Relaxed structures from a DFT study of gaseous AsHMe2; name: dimethylarsine

They can include metastable forms and fragments. An ion may have rearranged or come apart. Learned potentials proposed many of the starting structures.

The neutral form of AsHMe2 (1 As, 2 C and 7 H atoms, singlet), relaxed in ωB97X-D3(BJ):
10
pbc="F F F"
As 0.816 -0.737 0.387
H 1.933 0.162 -0.122
C -0.173 0.687 1.309
H 0.372 0.988 2.205
H -0.324 1.555 0.668
H -1.144 0.293 1.616
C -0.219 -0.726 -1.281
H -1.191 -1.184 -1.089
H -0.367 0.286 -1.659
H 0.298 -1.323 -2.034

The cation of AsHMe2 (1 As, 2 C and 7 H atoms, charge +1, doublet), relaxed in ωB97X-D3(BJ):
10
pbc="F F F"
As 0.719 -0.42 0.214
H 2.082 0.12 -0.099
C -0.199 0.739 1.43
H 0.403 0.865 2.329
H -0.331 1.702 0.927
H -1.167 0.302 1.674
C -0.246 -0.785 -1.398
H -1.212 -1.218 -1.142
H -0.382 0.167 -1.92
H 0.333 -1.472 -2.014
